Relaxed crystal structures

B (Pnnm), relaxed in HSE06:
{"group": "Pnnm", "cell": {"a": 5.02, "b": 5.586, "c": 6.897}, "sites": [["B", "4g", 0.1475, 0.2289, 0], ["B", "4g", 0.33, 0.9799, 0], ["B", "4g", 0.3355, 0.4921, 0], ["B", "8h", 0.1529, 0.4075, 0.2087], ["B", "8h", 0.1602, 0.7183, 0.1257]]}

YMoB4 (Pbam), relaxed in HSE06:
{"group": "Pbam", "cell": {"a": 6.006, "b": 11.602, "c": 3.601}, "sites": [["Y", "4g", 0.1276, 0.1494, 0], ["Mo", "4g", 0.1278, 0.4174, 0], ["B", "4h", 0.0233, 0.6933, 0.5], ["B", "4h", 0.1136, 0.5473, 0.5], ["B", "4h", 0.1342, 0.968, 0.5], ["B", "4h", 0.2145, 0.8145, 0.5]]}

SnB4O7 (Pmn21), relaxed in HSE06:
{"group": "Pmn2_1", "cell": {"a": 10.869, "b": 4.446, "c": 4.234}, "sites": [["Sn", "2a", 0, 0.1698, 0], ["B", "4b", 0.1229, 0.6728, 0.4434], ["B", "4b", 0.2489, 0.8245, 0.9128], ["O", "2a", 0, 0.7664, 0.3351], ["O", "4b", 0.1382, 0.73, 0.7721], ["O", "4b", 0.1437, 0.3599, 0.3651], ["O", "4b", 0.2181, 0.8726, 0.2661]]}

Si2BP (I-42d), relaxed in HSE06:
{"group": "I-42d", "cell": {"a": 4.958, "c": 9.845}, "sites": [["Si", "8d", 0.201, 0.25, 0.125], ["B", "4a", 0, 0, 0], ["P", "4b", 0, 0, 0.5]]}

Si2BP (Pna21), relaxed in HSE06:
{"group": "Pna2_1", "cell": {"a": 6.016, "b": 6.974, "c": 5.76}, "sites": [["B", "4a", 0.0798, 0.1252, 0], ["P", "4a", 0.0844, 0.6249, 1.0009], ["Si", "4a", 0.065, 0.1008, 0.3488], ["Si", "4a", 0.1036, 0.6497, 0.4002]]}

Si2BP (P-4m2), relaxed in HSE06:
{"group": "P-4m2", "cell": {"a": 3.484, "c": 5}, "sites": [["B", "1a", 0, 0, 0], ["P", "1c", 0.5, 0.5, 0.5], ["Si", "2g", 0, 0.5, 0.2079]]}

MgB9N (R-3m), relaxed in HSE06:
{"group": "R-3m", "cell": {"a": 5.464, "c": 19.97}, "sites": [["Mg", "6c", 0, 0, 0.1963], ["B", "18h", 0.1059, 0.8941, 0.5362], ["B", "18h", 0.1077, 0.8923, 0.0674], ["B", "18h", 0.1562, 0.8438, 0.6827], ["N", "6c", 0, 0, 0.3005]]}

PbB4O7 (Pmn21), relaxed in HSE06:
{"group": "Pmn2_1", "cell": {"a": 10.864, "b": 4.456, "c": 4.244}, "sites": [["Pb", "2a", 0, 0.195, 0], ["B", "4b", 0.1224, 0.6746, 0.487], ["B", "4b", 0.2485, 0.8241, 0.9595], ["O", "2a", 0, 0.7621, 0.3799], ["O", "4b", 0.137, 0.7328, 0.8177], ["O", "4b", 0.1453, 0.3618, 0.4149], ["O", "4b", 0.2185, 0.8732, 0.3129]]}
